Relaxed surfaces of TiSe4Ga2 (P3m1)

Miller indices refer to the conventional cell with roughly a = 3.7 Å, c = 15.9 Å. A slab's termination, or an adsorbate's site, needn't be the most stable one. Unless it was free, the lattice is the bulk crystal's, which may come from another functional.

A (0001) slab (2 Ga, 4 Se and 1 Ti atoms), relaxed in r2SCAN with the first 2 atoms held:
7
Lattice="3.686 0 0 -1.843 3.1922 0 0 0 25.9877" pbc="T T F"
Ga 0 2.128 10.978
Se 0 0 12.17
Se 0 0 7.352
Ga 0 2.128 8.542
Se 0 2.128 15.702
Ti 0 0 17.167
Se 1.843 1.064 18.632

A (01-16) slab (12 Ga, 24 Se and 6 Ti atoms), relaxed in r2SCAN with the first 20 atoms held:
42
Lattice="3.686 0 0 0 24.2203 0 0 0 28.281" pbc="T T F"
Se 0 11.061 11.258
Se 0 21.752 11.353
Ga 0 7.158 12.824
Ga 1.843 11.173 12.852
Se 1.843 19.115 13.022
Se 1.843 5.587 13.115
Se 1.843 13.586 13.212
Ti 1.843 21.695 13.165
Se 1.843 0.056 13.307
Ga 1.843 9.682 14.778
Ga 0 13.697 14.806
Se 0 21.639 14.976
Ti 0 -0.001 15.119
Se 0 8.111 15.069
Se 0 16.11 15.166
Se 0 2.58 15.261
Ga 0 12.206 16.732
Ga 1.843 16.222 16.76
Se 1.843 24.164 16.93
Se 1.843 10.635 17.023
Se 0 5.247 7.612
Se 0 16.379 7.796
Ga 1.843 5.856 8.889
Se 1.843 8.292 9.336
Ti 1.843 17 9.283
Se 1.843 19.416 9.389
Ga 0 8.609 10.888
Se 0 2.801 11.004
Ga 1.843 4.225 11.059
Se 0 16.702 11.145
Ti 0 19.212 11.268
Ti 1.843 2.486 17.006
Se 1.843 4.994 17.139
Se 1.843 18.791 17.139
Ga 0 17.973 18.464
Ga 1.843 14.839 18.807
Se 0 2.282 18.896
Ti 0 4.695 18.997
Se 0 13.225 18.986
Se 1.843 5.321 20.488
Ga 0 17.218 20.757
Se 1.843 15.669 21.154
